Relaxed surfaces of DyAlB4 (P6/mmm)

Miller indices refer to the conventional cell with roughly a = 3.2 Å, c = 7.1 Å. A slab's termination, or an adsorbate's site, needn't be the most stable one. Unless it was free, the lattice is the bulk crystal's, which may come from another functional.

A (0001) slab (4 Al, 16 B and 4 Dy atoms), relaxed in r2SCAN:
24
Lattice="3.1119 0 0 0 5.39 0 0 0 29.7312" pbc="T T F"
Dy 0 0 7.854
B 1.556 0.935 9.695
B 0 1.808 9.686
B 0 3.582 9.686
B 1.556 4.455 9.695
Al 1.556 2.695 11.247
Al 0 0 11.286
B 0 1.789 12.837
B 0 3.601 12.837
B 1.556 0.892 12.87
B 1.556 4.498 12.87
Dy 0 0 14.878
Dy 1.556 2.695 14.853
B 1.556 0.906 16.894
B 0 1.803 16.861
B 0 3.587 16.861
B 1.556 4.484 16.894
Al 1.556 2.695 18.446
Al 0 0 18.485
B 1.556 0.887 20.045
B 0 1.76 20.036
B 0 3.63 20.036
B 1.556 4.503 20.045
Dy 1.556 2.695 21.877

A (0001) slab (2 Al, 8 B and 2 Dy atoms), relaxed in r2SCAN with the first 4 atoms held:
12
Lattice="3.1119 0 0 -1.556 2.695 0 0 0 27.7167" pbc="T T F"
Dy 0 0 12.851
B 1.556 0.898 14.866
B 0 1.797 14.866
Al 0 0 16.449
B 1.556 0.898 7.788
B 0 1.797 7.788
Al 0 0 9.249
B 1.556 0.898 10.863
B 0 1.797 10.863
B 1.556 0.898 18.055
B 0 1.797 18.055
Dy 0 0 20.015

A (10-12) slab (5 Al, 20 B and 5 Dy atoms), relaxed in r2SCAN:
30
Lattice="3.1119 0 0 0 8.9905 0 0 0 24.9454" pbc="T T F"
B 1.556 3.656 7.87
Dy 0 5.823 7.89
B 0 8.613 8.13
Al 1.556 1.294 8.246
B 0 3.144 8.39
B 1.556 7.99 8.589
B 0 2.001 9.895
B 1.556 6.774 9.975
Dy 1.556 4.194 10.338
Al 0 8.586 10.38
B 1.556 1.48 10.589
B 0 6.288 10.697
B 1.556 0.34 11.997
B 0 5.243 12.211
Dy 0 2.528 12.473
Al 1.556 7.023 12.473
B 0 8.803 12.734
B 1.556 4.715 12.949
B 0 7.758 14.248
B 1.556 3.575 14.356
Dy 1.556 0.862 14.608
Al 0 5.459 14.565
B 1.556 7.272 14.971
B 0 3.054 15.05
B 1.556 6.056 16.357
B 0 1.912 16.555
Al 1.556 3.761 16.7
B 0 5.432 16.816
B 1.556 1.399 17.075
Dy 0 8.222 17.056

A (10-11) slab (10 Al, 40 B and 10 Dy atoms), relaxed in r2SCAN:
60
Lattice="3.1119 0 0 0 15.3675 0 0 0 27.959" pbc="T T F"
Dy 0 15.269 7.659
B 0 4.948 7.985
B 1.556 13.312 8.136
B 1.556 4.972 8.381
B 0 12.96 8.824
Al 0 3.044 9.039
Al 1.556 11.215 9.056
B 0 9.618 9.301
B 1.556 1.421 9.351
Dy 0 6.998 9.741
B 1.556 9.118 9.862
B 0 1.101 10.188
B 1.556 4.581 10.17
Dy 1.556 14.402 10.417
B 0 12.244 10.565
B 0 4.28 10.98
B 1.556 11.92 11.386
Al 1.556 2.383 11.462
B 1.556 8.298 11.54
Al 0 10.13 11.563
B 0 0.547 11.911
Dy 1.556 5.864 12.446
B 0 8.019 12.362
B 0 3.655 12.669
B 1.556 0.248 12.755
B 1.556 11.229 13.046
Dy 0 13.42 12.951
B 1.556 3.345 13.515
B 0 10.919 13.895
Al 0 1.479 13.98
Al 1.556 9.162 13.98
B 0 7.406 14.064
B 1.556 14.98 14.444
B 1.556 7.096 14.913
Dy 0 4.905 15.008
B 1.556 2.709 15.204
B 0 14.67 15.29
Dy 1.556 12.461 15.513
B 0 10.306 15.597
B 0 2.411 16.048
Al 0 8.195 16.396
B 1.556 10.027 16.419
Al 1.556 0.574 16.497
B 1.556 6.405 16.573
B 0 14.045 16.979
B 0 6.081 17.394
Dy 1.556 3.923 17.543
B 0 1.856 17.771
B 1.556 13.744 17.789
B 1.556 9.207 18.097
Dy 0 11.327 18.218
B 1.556 1.537 18.608
B 0 8.707 18.658
Al 1.556 7.11 18.903
Al 0 15.281 18.92
B 0 5.365 19.135
B 1.556 13.353 19.578
B 1.556 5.013 19.823
B 0 13.377 19.974
Dy 0 3.056 20.3

A (11-24) slab (9 Al, 36 B and 9 Dy atoms), relaxed in r2SCAN:
54
Lattice="5.39 0 0 0 9.5138 0 0 0 25.0367" pbc="T T F"
Dy 0 5.643 7.627
B 0.786 2.753 7.83
B 4.604 2.753 7.83
Al 0 0.701 8.082
B 0.801 8.084 8.179
B 4.589 8.084 8.179
Dy 2.695 4.373 8.753
B 1.831 1.855 8.873
B 3.559 1.855 8.873
B 1.835 6.938 9.009
B 3.555 6.938 9.009
Al 2.695 9.155 8.958
B 0.887 0.884 10.13
B 4.503 0.884 10.13
Dy 0 3.489 10.174
B 0.897 5.945 10.171
B 4.493 5.945 10.171
Al 0 8.113 10.288
B 1.802 9.326 11.23
B 3.588 9.326 11.23
Dy 2.695 2.413 11.326
Al 2.695 7.113 11.284
B 1.814 4.951 11.383
B 3.576 4.951 11.383
B 0.908 8.296 12.423
B 4.482 8.296 12.423
Dy 0 1.371 12.518
Al 0 6.128 12.518
B 0.908 3.959 12.614
B 4.482 3.959 12.614
Dy 2.695 0.328 13.711
B 1.814 7.304 13.653
B 3.576 7.304 13.653
B 1.802 2.929 13.807
B 3.588 2.929 13.807
Al 2.695 5.142 13.753
Al 0 4.142 14.749
B 0.887 1.857 14.906
B 4.503 1.857 14.906
B 0.897 6.31 14.866
B 4.493 6.31 14.866
Dy 0 8.766 14.862
B 1.835 5.317 16.028
B 3.555 5.317 16.028
Al 2.695 3.1 16.078
B 1.831 0.886 16.164
B 3.559 0.886 16.164
Dy 2.695 7.882 16.284
B 0.801 4.171 16.858
B 4.589 4.171 16.858
Al 0 2.04 16.955
B 0.786 9.502 17.207
B 4.604 9.502 17.207
Dy 0 6.612 17.409
